Relaxed structures: P63/mmc Co(10-11) on Aea2 Si2CN4(100)

3 cells of Co(10-11) on 1 of Si2CN4(100), with [2-1-1-3] along [001]; the film is strained by +4.2% and −3.7% in the plane and −0.3% along its normal. The learned potential PET-MAD placed the film on the substrate, for up to three pairs of terminations. DFT then relaxed up to 6 Å on each side of the interface, with the rest of the substrate held and the rest of the film rigid, and the same atoms of each slab alone.

The interface (C7Co42N28Si14), relaxed in r2SCAN+rVV10:
91
Lattice="4.8351 0 0 2.4176 6.9684 0 0 0 44.8" pbc="T T F"
N 4.102 2.68 7.139
N 1.886 0.836 7.564
Si 2.612 2.332 7.632
N 4.683 5.425 7.625
C 4.548 6.603 7.595
Si 4.814 3.79 8.155
N 1.663 3.497 8.431
N 4.098 3.741 9.77
Si 2.419 4.102 9.889
N 2.147 5.763 10.072
C 7.036 6.93 10.372
N 4.607 1.131 10.658
Si 4.84 2.788 10.998
N 1.672 3.189 11.157
N 4.098 3.167 12.508
Si 2.423 2.816 12.663
N 2.144 1.196 13.047
C 2.175 0 13.188
N 4.561 5.772 13.329
Si 4.841 4.153 13.714
N 1.681 3.801 13.868
N 4.098 3.801 15.232
Si 2.423 4.153 15.386
N 2.144 5.772 15.771
C 4.593 0 15.912
N 4.561 1.196 16.053
Si 4.841 2.816 16.437
N 1.681 3.167 16.592
N 4.098 3.167 17.955
Si 2.423 2.816 18.109
N 2.144 1.196 18.494
C 2.175 0 18.635
N 4.561 5.772 18.776
Si 4.841 4.153 19.161
N 1.681 3.801 19.315
N 4.081 3.794 20.659
Si 2.421 4.204 20.815
N 2.216 5.862 21.09
C 4.626 0.057 21.39
N 4.564 1.222 21.706
Si 4.812 2.888 21.92
N 1.651 3.268 22.052
N 4.041 3.387 23.382
N 4.898 5.973 23.408
Si 2.392 3 23.586
C 2.369 0.174 23.662
N 2.219 1.333 24.06
Si 4.809 4.531 24.469
N 1.58 3.901 24.818
Co 2.496 1.091 26.163
Co 3.125 3.578 26.232
Co 4.006 5.771 26.319
Co 6.413 5.481 26.371
Co 5.521 3.069 26.468
Co 4.865 0.744 26.576
Co 3.783 2.178 28.092
Co 5.421 6.797 28.111
Co 4.635 4.468 28.156
Co 1.414 1.654 28.315
Co 2.16 4.009 28.355
Co 2.981 6.29 28.408
Co 4.404 0.788 29.988
Co 5.239 3.067 29.988
Co 6.017 5.428 30.009
Co 1.946 0.222 30.27
Co 2.753 2.546 30.275
Co 3.568 4.855 30.286
Co 0.957 1.711 31.876
Co 1.763 4.034 31.876
Co 2.568 6.357 31.876
Co 3.337 1.088 32.189
Co 4.142 3.411 32.189
Co 4.948 5.733 32.189
Co 1.536 0.293 33.754
Co 2.342 2.615 33.754
Co 3.148 4.938 33.754
Co 4.722 1.992 34.068
Co 5.528 4.315 34.068
Co 6.333 6.637 34.068
Co 2.921 1.197 35.633
Co 3.727 3.519 35.633
Co 4.533 5.842 35.633
Co 0.466 0.573 35.946
Co 1.272 2.896 35.946
Co 2.078 5.219 35.946
Co 4.306 2.101 37.512
Co 5.112 4.423 37.512
Co 5.918 6.746 37.512
Co 1.851 1.477 37.825
Co 2.657 3.8 37.825
Co 3.463 6.123 37.825

The strained slab of P63/mmc Co(10-11) alone (Co42), relaxed in r2SCAN+rVV10:
42
Lattice="4.8351 0 0 2.4176 6.9684 0 0 0 25.6" pbc="T T F"
Co 2.341 1.069 7.016
Co 3.147 3.392 7.016
Co 3.952 5.715 7.016
Co 4.729 0.828 7.242
Co 5.535 3.151 7.242
Co 6.341 5.474 7.242
Co 3.806 2.213 8.912
Co 4.612 4.536 8.912
Co 5.418 6.859 8.912
Co 1.312 1.643 9.111
Co 2.117 3.966 9.111
Co 2.923 6.289 9.111
Co 4.409 0.781 10.754
Co 5.215 3.104 10.754
Co 6.021 5.427 10.754
Co 1.901 0.191 11.053
Co 2.707 2.514 11.053
Co 3.513 4.837 11.053
Co 0.915 1.691 12.643
Co 1.721 4.014 12.643
Co 2.527 6.336 12.643
Co 3.295 1.067 12.957
Co 4.101 3.39 12.957
Co 4.906 5.713 12.957
Co 1.494 0.272 14.522
Co 2.3 2.595 14.522
Co 3.106 4.918 14.522
Co 4.68 1.971 14.835
Co 5.486 4.294 14.835
Co 6.292 6.617 14.835
Co 2.88 1.176 16.401
Co 3.685 3.499 16.401
Co 4.491 5.822 16.401
Co 0.424 0.552 16.714
Co 1.23 2.875 16.714
Co 2.036 5.198 16.714
Co 4.265 2.08 18.28
Co 5.071 4.403 18.28
Co 5.876 6.726 18.28
Co 1.809 1.456 18.593
Co 2.615 3.779 18.593
Co 3.421 6.102 18.593
